Relaxed structures: P-6m2 WC(10-10) on Pm-3m RuAl(100)

9 cells of WC(10-10) on 8 of RuAl(100), with [1-210] along [011]; the film is strained by −0.9% and −3.3% in the plane and +1.2% along its normal. The learned potential PET-MAD placed the film on the substrate, for up to three pairs of terminations. DFT then relaxed up to 6 Å on each side of the interface, with the rest of the substrate held and the rest of the film rigid, and the same atoms of each slab alone.

The interface (32 Al, 45 C, 32 Ru and 45 W atoms), relaxed in r2SCAN+rVV10:
154
Lattice="5.9573 5.9573 0 -5.9573 5.9573 0 0 0 35.84" pbc="T T F"
Al -1.488 1.49 6.515
Al 1.49 1.49 6.515
Al -4.467 4.469 6.515
Al -1.488 4.469 6.515
Al 1.49 4.469 6.515
Al 4.469 4.469 6.515
Al -1.488 7.448 6.515
Al 1.49 7.448 6.515
Ru -2.978 2.977 7.781
Ru 0.001 2.977 7.781
Ru -5.957 5.956 7.781
Ru -2.978 5.956 7.781
Ru 0.001 5.956 7.781
Ru 2.979 5.956 7.781
Ru -2.978 8.934 7.781
Ru 0.001 8.934 7.781
Al -1.488 1.489 9.338
Al -4.467 4.468 9.338
Al -1.488 4.468 9.338
Al 1.49 4.468 9.338
Al -4.467 7.446 9.338
Al -1.488 7.446 9.338
Al 1.49 7.446 9.338
Al -1.488 10.425 9.338
Ru 0 0 10.787
Ru -2.978 2.978 10.787
Ru 0 2.978 10.787
Ru 2.979 2.978 10.787
Ru -2.978 5.957 10.787
Ru 0 5.957 10.787
Ru 2.979 5.957 10.787
Ru 0 8.936 10.787
Al -4.468 4.468 12.228
Al 1.489 4.468 12.231
Al -1.489 1.489 12.289
Al 1.479 1.491 12.262
Al -1.487 4.457 12.262
Al 4.466 4.478 12.262
Al -1.489 7.446 12.264
Al 1.5 7.444 12.262
Ru -3.014 3.014 13.785
Ru 0.038 3.016 13.792
Ru 2.94 3.017 13.762
Ru -5.922 5.921 13.785
Ru -3.018 5.918 13.751
Ru 0.038 5.918 13.762
Ru 2.941 5.919 13.792
Ru 0.039 8.975 13.751
Al -1.489 1.489 15.017
Al -1.49 7.446 14.96
Al -1.492 4.495 15.184
Al -4.44 7.443 15.184
Al 1.461 7.449 15.184
Al -1.487 10.397 15.184
Al -4.468 4.468 15.381
Al 1.489 4.468 15.412
Ru -2.899 6.037 16.732
Ru -0.081 8.855 16.732
Ru -0.125 0.124 16.761
Ru -0.144 2.834 16.765
Ru -2.854 2.853 16.761
Ru -0.118 6.074 16.753
Ru 3.122 6.101 16.765
Ru -2.862 8.818 16.753
C 0.491 1.492 18.324
C -1.487 3.47 18.324
C 4.464 5.465 18.324
C -1.49 7.446 18.333
C 2.486 7.443 18.324
C 2.467 3.488 18.491
C -3.499 5.437 18.479
C 0.509 5.446 18.491
C 0.518 9.455 18.479
W 0.49 3.469 19.236
W -1.492 5.466 19.194
W 2.486 5.465 19.236
W -3.471 7.444 19.194
W 0.49 7.448 19.194
W 4.467 7.446 19.175
W -1.488 9.426 19.194
W 2.491 9.421 19.238
W 0.485 11.428 19.238
C 1.49 2.479 20.889
C -0.5 4.469 20.889
C 3.477 4.465 20.889
C -2.485 6.451 20.885
C 1.487 6.456 20.888
C 5.456 6.457 20.88
C -0.496 8.441 20.884
C 3.478 8.435 20.88
C 1.489 10.425 20.899
W -0.498 2.481 21.748
W -2.48 4.465 21.749
W -4.471 6.457 21.749
W -0.501 6.457 21.747
W 3.474 6.453 21.748
W -2.48 8.435 21.747
W 1.49 8.435 21.749
W -0.501 10.427 21.749
W 1.488 4.467 21.752
C 0.496 1.489 23.425
C -1.489 3.474 23.425
C 2.482 3.474 23.425
C -3.475 5.46 23.425
C 0.496 5.46 23.425
C 4.468 5.46 23.425
C -1.489 7.446 23.425
C 2.482 7.446 23.425
C 0.496 9.432 23.425
W 0.494 3.475 24.287
W -1.492 5.46 24.287
W 2.479 5.46 24.287
W -3.478 7.446 24.287
W 0.494 7.446 24.287
W 4.465 7.446 24.287
W -1.492 9.432 24.287
W 2.479 9.432 24.287
W 0.494 11.418 24.287
C 1.486 2.481 25.974
C -0.5 4.467 25.974
C 3.472 4.467 25.974
C -2.486 6.453 25.974
C 1.486 6.453 25.974
C 5.457 6.453 25.974
C -0.5 8.438 25.974
C 3.472 8.438 25.974
C 1.486 10.424 25.974
W -0.5 2.482 26.844
W -2.486 4.468 26.844
W 1.486 4.468 26.844
W -4.471 6.453 26.844
W -0.5 6.453 26.844
W 3.472 6.453 26.844
W -2.486 8.439 26.844
W 1.486 8.439 26.844
W -0.5 10.425 26.844
C 0.492 1.487 28.546
C -1.494 3.472 28.546
C 2.478 3.472 28.546
C -3.48 5.458 28.546
C 0.492 5.458 28.546
C 4.463 5.458 28.546
C -1.494 7.444 28.546
C 2.477 7.444 28.546
C 0.492 9.43 28.546
W 0.493 3.474 29.318
W -1.493 5.46 29.318
W 2.478 5.46 29.318
W -3.479 7.445 29.318
W 0.493 7.445 29.318
W 4.464 7.445 29.318
W -1.493 9.431 29.318
W 2.478 9.431 29.318
W 0.493 11.417 29.318

The strained slab of P-6m2 WC(10-10) alone (45 C and 45 W atoms), relaxed in r2SCAN+rVV10:
90
Lattice="5.9573 5.9573 0 -5.9573 5.9573 0 0 0 24" pbc="T T F"
C 0.494 1.489 6.602
C -1.492 3.475 6.602
C 2.48 3.475 6.602
C -3.478 5.461 6.602
C 0.494 5.461 6.602
C 4.466 5.46 6.602
C -1.492 7.446 6.602
C 2.48 7.446 6.602
C 0.494 9.432 6.602
W 0.494 3.475 7.256
W -1.492 5.461 7.256
W 2.479 5.461 7.256
W -3.478 7.446 7.256
W 0.494 7.446 7.256
W 4.465 7.446 7.256
W -1.492 9.432 7.256
W 2.48 9.432 7.256
W 0.494 11.418 7.256
C 1.486 2.481 8.964
C -0.5 4.467 8.964
C 3.472 4.467 8.964
C -2.485 6.453 8.964
C 1.486 6.453 8.964
C 5.458 6.453 8.964
C -0.5 8.438 8.964
C 3.472 8.438 8.964
C 1.486 10.424 8.964
W -0.499 2.482 9.817
W -2.485 4.467 9.817
W 1.486 4.467 9.817
W -4.471 6.453 9.817
W -0.499 6.453 9.817
W 3.472 6.453 9.817
W -2.485 8.439 9.817
W 1.486 8.439 9.817
W -0.499 10.425 9.817
C 0.494 1.489 11.503
C -1.491 3.474 11.503
C 2.48 3.474 11.503
C -3.477 5.46 11.503
C 0.494 5.46 11.503
C 4.466 5.46 11.503
C -1.491 7.446 11.503
C 2.48 7.446 11.503
C 0.494 9.432 11.503
W 0.492 3.475 12.364
W -1.494 5.46 12.364
W 2.478 5.46 12.364
W -3.48 7.446 12.364
W 0.492 7.446 12.364
W 4.463 7.446 12.364
W -1.494 9.432 12.364
W 2.478 9.432 12.364
W 0.492 11.418 12.364
C 1.484 2.481 14.052
C -0.502 4.467 14.052
C 3.47 4.467 14.052
C -2.488 6.452 14.052
C 1.484 6.452 14.052
C 5.455 6.452 14.052
C -0.502 8.438 14.052
C 3.47 8.438 14.052
C 1.484 10.424 14.052
W -0.502 2.482 14.922
W -2.488 4.468 14.922
W 1.484 4.468 14.922
W -4.473 6.453 14.922
W -0.502 6.453 14.922
W 3.47 6.453 14.922
W -2.488 8.439 14.922
W 1.484 8.439 14.922
W -0.502 10.425 14.922
C 0.49 1.486 16.623
C -1.496 3.472 16.623
C 2.475 3.472 16.623
C -3.482 5.458 16.623
C 0.49 5.458 16.623
C 4.461 5.458 16.623
C -1.496 7.444 16.623
C 2.475 7.444 16.623
C 0.49 9.43 16.623
W 0.491 3.474 17.396
W -1.495 5.459 17.396
W 2.477 5.459 17.396
W -3.481 7.445 17.396
W 0.491 7.445 17.396
W 4.462 7.445 17.396
W -1.495 9.431 17.396
W 2.477 9.431 17.396
W 0.491 11.417 17.396
